Relaxed structures from a DFT study of V on Si's site at the Si core of the basal 30° Shockley partial in SiC (P63mc)

They can include metastable forms and reference structures, such as a clean host or a free molecule. Learned potentials proposed many of the starting structures, and made any amorphous part.

The defect in the dipole's cell (C448Si447V, net moment 1 μB), relaxed in r2SCAN:
896
Lattice="19.1785 -20.1684 -0.681 18.2296 20.1684 0.7312 0 0 12.3107" pbc="T T T"
Si 11.869 0.265 0.047
Si 17.145 0.311 0.033
Si 20.819 -2.198 0.135
C 15.395 -0.33 0.088
C 17.27 -17.959 0.188
Si 20.835 -17.332 0.193
C 20.888 -15.442 0.247
C 20.898 -5.352 0.243
Si 19.106 -4.728 0.23
C 19.053 -2.833 0.16
C 24.437 -2.796 0.188
Si 15.492 -2.219 0.194
Si 26.217 -2.138 0.203
C 15.552 -15.437 0.282
Si 19.113 -14.809 0.257
C 19.141 -12.913 0.289
C 24.501 -12.926 0.313
Si 15.584 -12.289 0.324
Si 20.925 -12.289 0.29
C 15.592 -10.405 0.325
C 20.932 -10.397 0.302
Si 17.369 -9.772 0.302
Si 22.714 -9.762 0.323
C 17.362 -7.879 0.285
C 22.707 -7.86 0.318
Si 15.582 -7.261 0.299
Si 20.919 -7.243 0.284
C 15.563 -5.376 0.272
Si 13.782 -4.756 0.312
Si 24.475 -4.694 0.279
C 13.742 -2.863 0.277
Si 10.25 -2.318 0.338
C 13.805 -12.906 0.364
C 10.255 -10.395 0.429
C 26.288 -10.403 0.384
Si 12.035 -9.777 0.376
C 12.033 -7.894 0.357
Si 10.253 -7.286 0.418
Si 26.285 -7.212 0.392
C 10.249 -5.414 0.422
C 26.282 -5.3 0.359
Si 28.071 -9.769 0.45
C 28.067 -7.856 0.476
Si 8.479 -4.785 0.496
Si 29.896 -4.702 0.543
C 8.487 -2.906 0.536
C 31.674 -5.353 0.595
C 29.943 -2.805 0.603
Si 4.998 -2.221 0.65
Si 8.667 0.248 0.592
C 3.22 -2.845 0.665
Si 31.762 -2.205 0.686
C 5.074 -0.327 0.748
C 31.897 -0.322 0.829
Si 3.325 0.312 0.776
Si 35.423 0.319 0.834
Si 30.163 0.318 0.9
C 3.426 2.203 0.872
Si 7.05 2.788 0.937
C 8.847 2.115 0.989
C 30.26 2.187 0.986
Si 33.739 2.843 0.953
C 7.09 4.685 0.995
Si 5.303 5.338 0.963
Si 7.111 7.861 1.04
V 28.413 2.863 1.148
Si 10.698 5.296 1.122
Si 32.015 5.372 1.066
C 10.689 7.211 1.124
C 28.469 4.851 1.178
Si 26.699 5.421 1.248
C 26.697 7.302 1.237
Si 12.472 7.852 1.206
Si 28.484 7.896 1.177
C 12.464 9.753 1.216
Si 24.926 10.4 1.23
C 24.928 12.281 1.224
Si 12.473 12.921 1.247
C 25.003 2.257 1.323
C 12.497 4.683 1.259
C 23.179 4.755 1.326
Si 16.076 5.349 1.329
Si 21.401 5.374 1.345
C 16.051 7.245 1.284
C 21.381 7.266 1.311
Si 17.827 7.876 1.305
Si 23.151 7.898 1.287
C 17.817 9.765 1.293
C 23.148 9.778 1.267
Si 14.249 10.388 1.262
Si 19.596 10.399 1.293
C 14.254 12.289 1.282
C 19.604 12.292 1.3
Si 17.828 12.914 1.308
Si 23.158 12.909 1.271
C 17.853 14.804 1.339
C 23.174 14.792 1.301
Si 16.082 15.436 1.338
Si 21.41 15.431 1.337
Si 25.073 0.359 1.443
C 14.34 2.189 1.424
C 19.705 2.216 1.431
Si 12.524 2.786 1.355
Si 17.916 2.837 1.429
Si 23.221 2.869 1.376
C 17.864 4.726 1.36
C 16.133 17.332 1.398
Si 17.923 17.963 1.415
C 23.344 -0.294 1.53
Si 19.807 0.321 1.537
C 18.004 19.858 1.493
C 18.06 -0.321 1.577
Si 14.452 0.298 1.602
C 19.932 -17.959 1.717
Si 18.167 -17.329 1.735
C 16.394 -2.846 1.733
C 21.732 -2.821 1.697
Si 18.151 -2.21 1.687
Si 23.503 -2.179 1.691
C 12.663 -0.352 1.695
C 18.215 -15.44 1.79
Si 16.446 -14.806 1.82
Si 21.793 -14.815 1.795
C 21.819 -12.916 1.827
Si 18.252 -12.29 1.833
Si 23.606 -12.293 1.85
C 18.26 -10.402 1.839
Si 20.039 -9.767 1.838
C 14.695 -7.881 1.847
C 20.031 -7.871 1.825
Si 18.248 -7.253 1.816
C 18.226 -5.364 1.781
C 23.583 -5.332 1.82
Si 16.442 -4.739 1.793
Si 21.783 -4.717 1.776
C 27.209 -2.724 1.818
Si 12.829 -2.234 1.808
C 16.471 -12.914 1.853
Si 12.922 -12.276 1.914
C 12.928 -10.398 1.907
C 23.61 -10.396 1.868
Si 14.702 -9.772 1.866
Si 25.394 -9.76 1.913
C 25.388 -7.847 1.92
Si 12.913 -7.267 1.883
Si 23.598 -7.229 1.861
C 12.895 -5.38 1.868
Si 11.114 -4.758 1.944
Si 27.192 -4.657 1.904
Si 9.364 -9.775 1.976
C 9.362 -7.899 1.963
Si 7.589 -7.276 2.023
Si 28.966 -7.226 2.033
C 7.598 -5.4 2.046
C 11.068 -2.832 1.951
C 28.976 -5.32 2.051
Si 5.838 -4.75 2.105
Si 7.665 -2.259 2.117
Si 29.052 -2.163 2.144
Si 32.583 -4.727 2.16
C 5.876 -2.856 2.163
C 32.635 -2.832 2.228
Si 2.348 -2.209 2.215
C 7.827 -0.367 2.195
Si 34.433 -2.203 2.264
C 2.42 -0.314 2.292
Si 0.668 0.319 2.314
Si 6.026 0.287 2.277
C 29.267 -0.296 2.445
C 34.523 -0.308 2.362
Si 32.763 0.325 2.395
Si 27.643 0.578 2.375
C 6.126 2.175 2.444
Si 4.344 2.82 2.428
C 32.839 2.217 2.488
C 4.395 4.713 2.486
Si 9.781 2.727 2.619
Si 31.077 2.862 2.552
C 9.791 4.646 2.625
C 31.122 4.749 2.609
Si 8.001 5.309 2.559
C 8.008 7.222 2.584
Si 29.365 5.413 2.694
C 29.376 7.297 2.711
Si 9.792 7.849 2.652
C 9.787 9.755 2.679
Si 11.569 10.391 2.745
C 27.556 2.35 2.845
C 25.815 4.795 2.809
Si 13.395 5.329 2.8
C 13.375 7.23 2.761
C 24.038 7.285 2.825
Si 15.153 7.865 2.811
Si 20.492 7.885 2.848
Si 25.813 7.907 2.781
C 15.144 9.758 2.807
C 20.485 9.771 2.831
C 25.813 9.78 2.762
Si 16.925 10.394 2.829
Si 22.261 10.403 2.811
C 11.57 12.299 2.772
C 16.932 12.29 2.842
C 22.267 12.291 2.812
Si 15.153 12.913 2.83
Si 20.495 12.915 2.84
C 11.607 2.135 2.897
C 22.354 2.232 2.935
Si 25.819 2.922 2.861
C 15.19 4.713 2.869
C 20.525 4.737 2.896
Si 18.743 5.361 2.892
Si 24.046 5.401 2.852
C 18.719 7.255 2.852
C 15.18 14.805 2.861
C 20.517 14.802 2.87
Si 18.75 15.435 2.887
C 18.796 17.329 2.944
C 26.055 -0.242 2.983
C 17.037 2.206 2.977
Si 15.239 2.824 2.951
Si 20.574 2.849 2.955
C 15.404 -0.335 3.133
C 20.699 -0.311 3.095
Si 17.15 0.31 3.09
Si 22.445 0.337 3.05
C 19.051 -2.833 3.24
Si 20.815 -2.198 3.215
C 17.269 -17.957 3.263
Si 20.837 -17.333 3.268
C 20.888 -15.442 3.324
Si 19.114 -14.809 3.334
C 15.564 -5.376 3.347
C 20.897 -5.353 3.322
Si 19.105 -4.729 3.309
C 13.743 -2.867 3.333
C 24.45 -2.784 3.264
Si 15.492 -2.223 3.259
Si 26.239 -2.116 3.28
Si 11.792 0.254 3.296
C 15.552 -15.435 3.358
C 13.807 -12.904 3.441
C 19.141 -12.913 3.366
C 24.499 -12.923 3.391
Si 15.585 -12.289 3.399
Si 20.926 -12.289 3.367
C 15.593 -10.404 3.399
C 20.932 -10.398 3.379
Si 17.369 -9.772 3.378
Si 22.714 -9.763 3.401
C 12.033 -7.892 3.434
C 17.363 -7.879 3.361
C 22.706 -7.861 3.395
Si 15.583 -7.261 3.376
Si 20.918 -7.244 3.362
C 26.283 -5.299 3.435
Si 13.783 -4.758 3.385
Si 24.48 -4.688 3.356
C 10.255 -10.387 3.507
C 26.288 -10.403 3.462
Si 12.036 -9.774 3.452
Si 28.071 -9.768 3.528
Si 10.253 -7.287 3.486
Si 26.286 -7.211 3.469
C 10.248 -5.416 3.493
C 28.067 -7.856 3.554
Si 8.477 -4.79 3.585
Si 29.895 -4.702 3.625
C 8.475 -2.917 3.646
Si 10.229 -2.317 3.598
C 31.673 -5.353 3.674
C 3.221 -2.844 3.736
C 29.936 -2.805 3.692
Si 5 -2.221 3.719
Si 31.749 -2.189 3.771
C 5.083 -0.326 3.791
Si 3.33 0.312 3.833
Si 8.594 0.262 3.841
C 31.858 -0.294 3.926
Si 35.424 0.321 3.912
C 3.428 2.202 3.946
Si 30.1 0.355 4
Si 7.036 2.803 4.022
Si 33.738 2.846 4.031
Si 5.3 5.343 4.042
C 8.812 2.139 4.085
C 30.202 2.243 4.106
C 7.082 4.695 4.074
Si 32.018 5.374 4.142
Si 7.111 7.861 4.118
C 10.218 -0.507 4.16
Si 10.699 5.297 4.197
C 10.69 7.211 4.2
Si 28.477 2.942 4.273
C 12.502 4.688 4.33
C 28.486 4.813 4.256
Si 26.709 5.419 4.325
C 26.707 7.298 4.313
Si 12.472 7.852 4.283
Si 28.487 7.909 4.253
C 12.465 9.752 4.294
C 23.148 9.778 4.345
Si 14.248 10.389 4.339
Si 24.925 10.402 4.307
C 24.929 12.283 4.301
Si 12.472 12.921 4.326
Si 23.158 12.91 4.346
C 24.971 2.264 4.415
Si 12.537 2.796 4.426
C 17.862 4.725 4.439
C 23.174 4.756 4.406
Si 16.074 5.348 4.407
Si 21.399 5.376 4.424
C 16.051 7.245 4.362
C 21.381 7.267 4.39
Si 17.826 7.876 4.383
Si 23.151 7.899 4.365
C 17.817 9.765 4.371
Si 19.596 10.399 4.371
C 14.253 12.29 4.359
C 19.603 12.292 4.378
Si 17.828 12.914 4.386
C 17.853 14.804 4.417
C 23.174 14.793 4.374
Si 16.082 15.437 4.415
Si 21.41 15.432 4.412
Si 25.109 0.374 4.502
C 14.357 2.191 4.496
C 19.702 2.216 4.51
Si 17.913 2.835 4.507
Si 23.208 2.869 4.46
C 16.134 17.332 4.476
Si 17.924 17.963 4.493
C 23.362 -0.289 4.589
Si 19.797 0.32 4.617
C 18.004 19.859 4.572
C 18.041 -0.32 4.657
Si 14.537 0.297 4.664
C 19.934 -17.96 4.794
Si 18.168 -17.33 4.811
C 16.384 -2.843 4.812
C 21.734 -2.819 4.771
Si 18.143 -2.209 4.766
Si 23.506 -2.173 4.764
C 12.848 -0.367 4.752
C 18.216 -15.44 4.867
Si 16.447 -14.805 4.897
Si 21.789 -14.811 4.874
C 16.471 -12.912 4.93
C 21.817 -12.913 4.905
Si 18.252 -12.29 4.91
Si 23.606 -12.293 4.928
C 18.26 -10.401 4.917
C 23.61 -10.395 4.947
Si 14.708 -9.776 4.944
Si 20.038 -9.768 4.915
C 14.706 -7.893 4.925
C 20.03 -7.871 4.902
Si 18.246 -7.252 4.894
Si 23.598 -7.229 4.937
C 12.928 -5.419 4.945
C 18.223 -5.364 4.859
C 23.584 -5.333 4.894
Si 16.437 -4.738 4.872
Si 21.784 -4.716 4.853
C 27.198 -2.729 4.897
Si 12.874 -2.261 4.882
Si 12.926 -12.272 4.99
C 12.929 -10.395 4.984
Si 25.394 -9.759 4.991
C 9.364 -7.889 5.042
C 25.389 -7.847 4.997
Si 12.93 -7.286 4.961
Si 11.154 -4.838 5.019
Si 27.189 -4.657 4.982
C 11.168 -3.008 5.021
Si 9.365 -9.769 5.054
Si 7.588 -7.277 5.102
Si 28.965 -7.226 5.111
C 7.59 -5.404 5.126
C 28.973 -5.322 5.129
Si 5.829 -4.755 5.184
Si 32.584 -4.724 5.235
C 5.844 -2.869 5.243
Si 7.602 -2.251 5.199
Si 29.023 -2.147 5.221
C 32.637 -2.829 5.3
Si 2.355 -2.209 5.292
Si 34.435 -2.202 5.34
C 7.615 -0.357 5.295
C 2.439 -0.313 5.368
C 34.528 -0.307 5.436
Si 0.676 0.318 5.391
Si 5.929 0.303 5.368
C 29.161 -0.26 5.511
Si 32.774 0.331 5.465
C 6.101 2.189 5.524
Si 4.334 2.832 5.508
C 32.851 2.221 5.567
Si 31.101 2.866 5.634
C 4.388 4.721 5.564
Si 8.002 5.31 5.636
Si 9.8 2.74 5.687
C 9.796 4.653 5.702
C 31.128 4.754 5.688
C 8.008 7.222 5.662
Si 9.793 7.848 5.73
C 27.588 2.379 5.805
Si 29.374 5.43 5.767
C 13.373 7.228 5.839
C 29.379 7.304 5.781
C 9.787 9.755 5.757
C 25.815 9.781 5.838
Si 11.569 10.391 5.823
C 11.569 12.299 5.85
C 10.245 -0.515 5.9
Si 25.833 2.932 5.912
C 15.188 4.712 5.949
C 25.819 4.801 5.884
Si 13.392 5.325 5.881
Si 24.048 5.403 5.927
C 18.719 7.255 5.929
C 24.04 7.286 5.901
Si 15.153 7.865 5.889
Si 20.492 7.886 5.926
Si 25.817 7.907 5.857
C 15.143 9.758 5.885
C 20.485 9.771 5.909
Si 16.925 10.394 5.907
Si 22.262 10.404 5.889
C 16.932 12.29 5.92
C 22.268 12.293 5.89
Si 15.153 12.914 5.908
Si 20.496 12.916 5.917
C 15.179 14.806 5.938
C 20.519 14.803 5.947
C 25.947 -0.282 6.048
C 11.638 2.154 5.956
C 22.349 2.23 6.017
Si 15.235 2.823 6.032
Si 20.572 2.848 6.036
C 20.524 4.736 5.975
Si 18.743 5.361 5.97
Si 18.751 15.436 5.965
C 18.799 17.331 6.022
Si 22.456 0.336 6.118
Si 27.59 0.557 6.144
C 17.034 2.206 6.059
C 15.396 -0.33 6.244
C 20.707 -0.312 6.169
Si 11.869 0.265 6.203
Si 17.146 0.311 6.189
C 17.273 -17.957 6.341
Si 20.836 -17.332 6.347
C 19.052 -2.834 6.315
C 24.432 -2.798 6.342
Si 15.492 -2.219 6.35
Si 20.817 -2.199 6.29
C 15.554 -15.434 6.437
C 20.888 -15.442 6.402
Si 19.114 -14.809 6.412
C 19.141 -12.913 6.444
Si 20.925 -12.289 6.446
C 17.363 -7.879 6.44
Si 20.919 -7.244 6.439
C 15.563 -5.375 6.428
C 20.897 -5.353 6.398
Si 19.105 -4.729 6.385
Si 24.474 -4.695 6.434
C 13.742 -2.863 6.432
Si 26.209 -2.135 6.353
C 13.807 -12.902 6.519
C 24.501 -12.926 6.468
Si 15.586 -12.288 6.479
C 15.593 -10.403 6.48
C 20.932 -10.397 6.457
C 26.288 -10.403 6.539
Si 12.037 -9.773 6.532
Si 17.37 -9.772 6.457
Si 22.714 -9.762 6.479
C 12.033 -7.892 6.512
C 22.707 -7.86 6.473
Si 15.583 -7.261 6.454
Si 26.285 -7.211 6.547
C 26.281 -5.298 6.514
Si 13.782 -4.756 6.468
Si 10.25 -2.318 6.493
C 10.257 -10.388 6.584
Si 28.071 -9.768 6.606
C 28.067 -7.856 6.632
Si 10.253 -7.285 6.574
C 10.25 -5.413 6.578
Si 8.479 -4.784 6.652
Si 29.896 -4.699 6.697
C 8.487 -2.906 6.691
Si 8.667 0.248 6.747
C 31.673 -5.351 6.75
C 3.22 -2.845 6.82
C 29.941 -2.801 6.756
Si 4.998 -2.221 6.805
Si 31.755 -2.192 6.842
C 5.074 -0.327 6.903
Si 3.326 0.313 6.931
C 31.882 -0.297 6.987
Si 35.423 0.321 6.988
C 3.426 2.203 7.027
Si 30.145 0.347 7.06
C 8.847 2.115 7.144
Si 7.05 2.788 7.093
Si 33.744 2.845 7.109
Si 5.303 5.338 7.118
C 30.206 2.246 7.173
C 7.09 4.685 7.151
Si 32.02 5.377 7.221
Si 7.111 7.861 7.195
Si 28.485 2.982 7.297
C 28.494 4.836 7.32
Si 10.698 5.296 7.277
C 10.689 7.211 7.279
Si 28.488 7.909 7.33
C 12.497 4.683 7.414
Si 26.711 5.424 7.399
C 16.051 7.246 7.44
C 26.708 7.301 7.39
Si 12.472 7.852 7.361
Si 23.152 7.898 7.442
C 12.464 9.753 7.371
C 17.817 9.765 7.449
C 23.148 9.777 7.423
Si 14.248 10.389 7.417
Si 19.596 10.4 7.449
Si 24.926 10.4 7.385
C 14.253 12.29 7.437
C 24.928 12.281 7.38
Si 12.472 12.922 7.403
Si 23.158 12.909 7.426
C 24.992 2.253 7.479
Si 12.524 2.785 7.51
Si 23.218 2.866 7.533
C 17.863 4.726 7.516
C 23.179 4.754 7.482
Si 16.075 5.349 7.484
Si 21.401 5.374 7.501
C 21.382 7.265 7.467
Si 17.826 7.876 7.461
C 19.603 12.293 7.455
Si 17.827 12.915 7.464
C 17.853 14.804 7.494
C 23.174 14.792 7.456
Si 16.082 15.438 7.493
Si 21.41 15.431 7.492
Si 25.074 0.355 7.597
C 14.34 2.189 7.579
C 19.701 2.216 7.588
Si 17.915 2.837 7.585
C 16.133 17.333 7.553
Si 17.923 17.963 7.57
C 18.004 19.859 7.648
C 18.06 -0.322 7.733
C 23.344 -0.296 7.686
Si 19.807 0.321 7.694
Si 18.151 -2.21 7.843
Si 23.502 -2.181 7.846
Si 14.452 0.298 7.757
C 19.934 -17.959 7.872
Si 18.17 -17.329 7.889
C 18.217 -15.439 7.945
C 18.226 -5.364 7.937
Si 16.442 -4.739 7.949
Si 21.783 -4.717 7.932
C 16.394 -2.846 7.889
C 21.731 -2.822 7.852
C 12.663 -0.352 7.851
Si 16.448 -14.805 7.976
Si 21.792 -14.815 7.951
C 16.472 -12.913 8.008
C 21.819 -12.916 7.982
Si 18.252 -12.29 7.988
Si 23.606 -12.293 8.005
C 18.26 -10.401 7.995
C 23.61 -10.396 8.024
Si 14.703 -9.771 8.022
Si 20.039 -9.767 7.993
C 14.695 -7.88 8.002
C 20.031 -7.871 7.98
Si 12.913 -7.266 8.039
Si 18.248 -7.253 7.972
Si 23.598 -7.229 8.017
C 12.895 -5.38 8.023
C 23.582 -5.333 7.975
C 27.208 -2.719 7.972
Si 12.829 -2.234 7.964
Si 12.926 -12.273 8.069
C 12.929 -10.396 8.062
Si 9.364 -9.774 8.133
Si 25.394 -9.76 8.069
C 9.362 -7.898 8.119
C 25.388 -7.847 8.075
Si 11.114 -4.758 8.1
Si 27.192 -4.654 8.059
C 11.068 -2.832 8.107
Si 7.589 -7.276 8.178
Si 28.966 -7.224 8.188
C 7.598 -5.4 8.201
C 28.976 -5.318 8.205
Si 5.839 -4.75 8.261
Si 32.582 -4.723 8.313
C 5.876 -2.856 8.319
Si 7.665 -2.259 8.273
Si 29.054 -2.159 8.297
C 32.634 -2.826 8.379
Si 2.349 -2.209 8.37
Si 34.433 -2.202 8.419
C 7.827 -0.367 8.351
C 2.421 -0.314 8.447
Si 6.026 0.287 8.432
C 34.524 -0.307 8.516
Si 0.669 0.319 8.468
Si 27.64 0.552 8.501
C 29.278 -0.292 8.606
Si 32.767 0.329 8.551
C 6.126 2.175 8.599
C 32.852 2.219 8.642
Si 4.344 2.82 8.583
C 4.394 4.713 8.641
Si 31.102 2.863 8.709
Si 8 5.309 8.714
C 8.008 7.222 8.739
C 27.622 2.374 8.836
Si 9.781 2.727 8.775
C 9.791 4.646 8.781
C 31.128 4.752 8.766
Si 29.375 5.428 8.848
Si 9.792 7.849 8.808
C 9.787 9.755 8.835
C 13.374 7.23 8.916
C 29.379 7.302 8.86
Si 25.817 7.905 8.936
C 25.814 9.778 8.916
Si 11.569 10.392 8.901
C 11.569 12.299 8.927
Si 25.854 2.92 8.981
C 15.19 4.713 9.024
C 25.827 4.793 8.956
Si 13.394 5.329 8.955
Si 18.743 5.361 9.047
Si 24.053 5.398 9.003
C 18.719 7.255 9.007
C 24.042 7.283 8.979
Si 15.153 7.865 8.967
Si 20.492 7.885 9.003
C 15.143 9.758 8.962
C 20.485 9.771 8.986
Si 16.925 10.394 8.985
Si 22.261 10.403 8.966
C 16.932 12.291 8.998
C 22.267 12.291 8.967
Si 15.153 12.914 8.985
Si 20.495 12.915 8.995
C 15.179 14.807 9.016
C 20.517 14.802 9.025
Si 18.75 15.435 9.042
C 11.607 2.135 9.052
C 17.036 2.206 9.133
C 22.352 2.23 9.09
Si 15.238 2.824 9.107
Si 20.573 2.848 9.111
C 20.524 4.736 9.051
C 18.796 17.329 9.099
C 26.06 -0.243 9.153
Si 17.15 0.31 9.246
Si 22.449 0.336 9.207
C 15.404 -0.335 9.288
C 20.702 -0.311 9.253
C 17.277 -17.958 9.417
Si 20.837 -17.333 9.424
C 19.051 -2.833 9.396
C 24.45 -2.786 9.418
Si 15.492 -2.223 9.415
Si 20.816 -2.199 9.371
Si 26.239 -2.116 9.437
C 15.555 -15.435 9.514
C 20.888 -15.442 9.48
Si 19.114 -14.809 9.49
C 19.141 -12.914 9.522
C 24.499 -12.923 9.546
Si 20.925 -12.289 9.523
C 20.932 -10.398 9.535
Si 17.369 -9.772 9.534
C 17.363 -7.879 9.516
Si 15.583 -7.262 9.532
Si 20.918 -7.244 9.518
C 15.564 -5.376 9.502
C 20.897 -5.353 9.478
Si 13.783 -4.758 9.54
Si 19.105 -4.729 9.465
Si 24.48 -4.689 9.511
C 13.743 -2.867 9.489
Si 11.792 0.254 9.451
C 13.807 -12.904 9.597
Si 15.585 -12.289 9.555
C 15.593 -10.404 9.555
C 26.288 -10.403 9.617
Si 12.036 -9.775 9.608
Si 22.714 -9.763 9.556
C 12.033 -7.893 9.59
C 22.706 -7.861 9.551
Si 10.253 -7.287 9.642
Si 26.286 -7.211 9.624
C 10.248 -5.416 9.648
C 26.284 -5.299 9.59
C 10.256 -10.39 9.663
Si 28.071 -9.768 9.683
C 28.067 -7.856 9.709
Si 8.476 -4.791 9.74
C 31.673 -5.353 9.828
Si 29.895 -4.702 9.779
C 8.475 -2.917 9.802
C 29.938 -2.805 9.845
Si 10.229 -2.317 9.754
C 3.221 -2.844 9.892
Si 5 -2.221 9.874
Si 31.752 -2.19 9.927
C 5.083 -0.327 9.947
Si 3.33 0.312 9.988
Si 8.594 0.262 9.997
C 31.866 -0.296 10.083
Si 35.427 0.32 10.066
C 3.429 2.202 10.102
Si 30.111 0.352 10.153
C 8.812 2.139 10.241
C 30.215 2.24 10.246
Si 7.036 2.803 10.178
Si 33.748 2.844 10.184
C 7.082 4.695 10.23
Si 5.299 5.343 10.197
C 10.218 -0.507 10.316
Si 28.492 2.942 10.337
Si 32.019 5.374 10.3
Si 7.111 7.861 10.273
C 28.49 4.81 10.393
Si 10.699 5.297 10.352
C 10.69 7.211 10.355
Si 12.472 7.852 10.439
Si 28.488 7.904 10.41
C 12.464 9.753 10.449
C 24.99 2.264 10.545
C 12.502 4.688 10.486
Si 26.714 5.417 10.476
C 16.051 7.245 10.518
C 21.382 7.266 10.544
C 26.708 7.295 10.468
Si 17.826 7.876 10.539
Si 23.152 7.898 10.519
C 17.817 9.765 10.526
C 23.149 9.777 10.5
Si 14.248 10.389 10.495
Si 19.596 10.399 10.526
Si 24.926 10.401 10.461
C 14.253 12.29 10.514
C 19.603 12.292 10.533
C 24.929 12.283 10.456
Si 12.472 12.921 10.48
Si 17.828 12.914 10.541
Si 23.158 12.91 10.501
C 23.174 14.793 10.529
Si 12.537 2.795 10.581
Si 23.217 2.869 10.604
C 17.863 4.725 10.594
C 23.178 4.756 10.557
Si 16.074 5.348 10.562
Si 21.401 5.375 10.577
C 17.854 14.804 10.572
Si 16.082 15.436 10.57
Si 21.41 15.432 10.567
C 16.135 17.331 10.63
Si 17.924 17.963 10.648
Si 25.123 0.375 10.662
C 14.357 2.191 10.651
C 19.702 2.215 10.666
Si 17.914 2.835 10.663
C 18.006 19.858 10.726
C 18.042 -0.32 10.813
C 23.373 -0.287 10.75
Si 14.537 0.297 10.819
Si 19.798 0.32 10.773
C 21.737 -2.818 10.927
Si 18.144 -2.209 10.921
Si 23.509 -2.173 10.919
C 12.848 -0.367 10.907
C 19.935 -17.961 10.95
Si 18.169 -17.331 10.968
C 18.216 -15.44 11.024
Si 21.789 -14.811 11.029
Si 18.246 -7.253 11.05
C 18.223 -5.364 11.015
C 23.584 -5.333 11.05
Si 16.437 -4.738 11.027
Si 21.785 -4.715 11.008
C 16.384 -2.843 10.967
Si 12.874 -2.261 11.037
Si 16.446 -14.807 11.054
C 16.471 -12.913 11.087
C 21.817 -12.913 11.06
Si 12.922 -12.279 11.147
Si 18.251 -12.29 11.066
Si 23.606 -12.293 11.084
C 12.927 -10.399 11.14
C 18.259 -10.402 11.072
C 23.61 -10.396 11.102
Si 14.706 -9.779 11.1
Si 20.038 -9.768 11.071
Si 25.394 -9.759 11.146
C 14.705 -7.895 11.08
C 20.03 -7.871 11.058
Si 12.93 -7.287 11.117
Si 23.599 -7.229 11.093
C 12.928 -5.419 11.101
Si 27.189 -4.658 11.137
C 27.199 -2.731 11.054
Si 9.365 -9.772 11.211
C 9.365 -7.891 11.197
C 25.389 -7.847 11.153
Si 11.154 -4.838 11.174
C 11.168 -3.009 11.176
Si 7.588 -7.278 11.258
Si 28.966 -7.226 11.266
C 7.59 -5.405 11.281
C 28.974 -5.322 11.284
Si 5.829 -4.756 11.339
Si 32.585 -4.728 11.389
C 5.844 -2.869 11.398
Si 7.602 -2.251 11.354
Si 2.355 -2.209 11.448
Si 29.027 -2.154 11.375
C 32.641 -2.835 11.453
Si 34.437 -2.204 11.495
C 7.615 -0.358 11.451
C 2.439 -0.313 11.524
Si 0.676 0.317 11.546
Si 5.929 0.303 11.523
C 34.534 -0.31 11.591
Si 32.782 0.325 11.62
C 29.173 -0.273 11.666
C 6.101 2.189 11.679
C 32.863 2.216 11.713
Si 4.334 2.832 11.664
C 4.388 4.721 11.72
C 27.567 2.34 11.801
Si 9.8 2.74 11.842
Si 31.111 2.859 11.779
C 31.127 4.746 11.844
Si 8.002 5.31 11.791
C 8.008 7.222 11.817
C 9.796 4.653 11.857
Si 29.367 5.401 11.928
C 29.376 7.288 11.936
Si 9.793 7.848 11.885
C 9.787 9.755 11.912
C 25.817 4.8 12.033
Si 13.392 5.325 12.036
C 13.373 7.228 11.995
Si 15.153 7.864 12.044
Si 25.815 7.906 12.013
C 15.143 9.758 12.04
C 25.814 9.781 11.992
Si 11.569 10.391 11.978
Si 22.262 10.404 12.044
C 11.57 12.299 12.004
C 22.268 12.293 12.045
C 10.245 -0.516 12.055
C 11.638 2.154 12.112
Si 25.829 2.935 12.053
C 15.188 4.712 12.105
C 20.526 4.737 12.128
Si 18.744 5.361 12.124
Si 24.047 5.403 12.079
C 18.72 7.255 12.084
C 24.039 7.286 12.056
Si 20.492 7.885 12.081
C 20.485 9.771 12.064
Si 16.925 10.393 12.062
C 16.932 12.289 12.075
Si 15.154 12.913 12.063
Si 20.496 12.915 12.072
C 15.181 14.804 12.094
C 20.519 14.802 12.103
Si 18.751 15.436 12.12
C 25.969 -0.277 12.225
C 17.034 2.206 12.215
C 22.359 2.231 12.167
Si 15.235 2.823 12.187
Si 20.577 2.848 12.188
C 18.799 17.331 12.177
C 20.709 -0.31 12.324
Si 22.459 0.337 12.273
Si 27.614 0.57 12.263
